Relaxed surfaces of Zr2Ni3Si (P63/mmc)

Miller indices refer to the conventional cell with roughly a = 5.0 Å, c = 7.8 Å. A slab's termination, or an adsorbate's site, needn't be the most stable one. Unless it was free, the lattice is the bulk crystal's, which may come from another functional.

A (0001) slab (6 Ni, 2 Si and 4 Zr atoms), relaxed in RPBE with the first 6 atoms held:
12
Lattice="5.0711 0 0 -2.5355 4.3917 0 0 0 21.3138" pbc="T T F"
Ni 0 1.471 9.879
Ni -1.262 3.656 9.879
Ni 1.262 3.656 9.879
Zr 2.536 1.464 11.435
Si 0 0 11.846
Zr 0 2.928 12.258
Zr 0 2.928 7.555
Si 0 0 7.84
Zr 2.536 1.464 8.518
Ni 1.294 0.747 13.619
Ni 3.777 0.747 13.619
Ni 2.536 2.897 13.619

A (0001) slab (6 Ni, 2 Si and 4 Zr atoms), relaxed in RPBE with the first 6 atoms held:
12
Lattice="5.0711 0 0 -2.5355 4.3917 0 0 0 21.3138" pbc="T T F"
Zr 0 2.928 6.305
Si 0 0 6.59
Zr 2.536 1.464 7.268
Ni 0 1.471 8.629
Ni -1.262 3.656 8.629
Ni 1.262 3.656 8.629
Zr 2.536 1.464 10.13
Si 0 0 10.536
Zr 0 2.928 11.287
Ni 1.289 0.744 12.371
Ni 3.782 0.744 12.371
Ni 2.536 2.903 12.371

A (0001) slab with H added as an adsorbate (1 H, 6 Ni, 2 Si and 4 Zr atoms), relaxed in RPBE with the first 6 atoms held:
13
Lattice="5.0711 0 0 -2.5355 4.3917 0 0 0 21.3138" pbc="T T F"
Ni 1.294 0.747 6.445
Ni 3.777 0.747 6.445
Ni 2.536 2.897 6.445
Zr 0 2.928 7.806
Si 0 0 8.217
Zr 2.536 1.464 8.629
Ni 0 1.48 10.173
Ni -1.253 3.663 10.162
Ni 1.253 3.663 10.162
Zr 2.536 1.45 11.68
Si 2.536 4.349 12.117
Zr 0 3.027 12.521
H 2.536 0.476 13.412

A (0001) slab with H added as an adsorbate (1 H, 6 Ni, 2 Si and 4 Zr atoms), relaxed in RPBE with the first 6 atoms held:
13
Lattice="5.0711 0 0 -2.5355 4.3917 0 0 0 21.3138" pbc="T T F"
Zr 0 2.928 6.305
Si 0 0 6.59
Zr 2.536 1.464 7.268
Ni 0 1.471 8.629
Ni -1.262 3.656 8.629
Ni 1.262 3.656 8.629
Zr 2.536 1.452 10.133
Si 2.536 4.379 10.539
Zr 0 2.924 11.311
Ni 1.275 0.774 12.415
Ni 3.797 0.774 12.415
Ni 2.536 2.898 12.384
H 0 1.664 13.131

A (0001) slab with H added as an adsorbate (1 H, 6 Ni, 2 Si and 4 Zr atoms), relaxed in RPBE with the first 6 atoms held:
13
Lattice="5.0711 0 0 -2.5355 4.3917 0 0 0 21.3138" pbc="T T F"
Ni 1.294 0.747 6.445
Ni 3.777 0.747 6.445
Ni 2.536 2.897 6.445
Zr 0 2.928 7.806
Si 0 0 8.217
Zr 2.536 1.464 8.629
Ni 0 1.479 10.159
Ni -1.255 3.652 10.159
Ni 1.255 3.652 10.159
Zr 2.536 1.464 11.631
Si 0 0 12.099
Zr 0 2.928 12.546
H 2.536 1.464 13.583
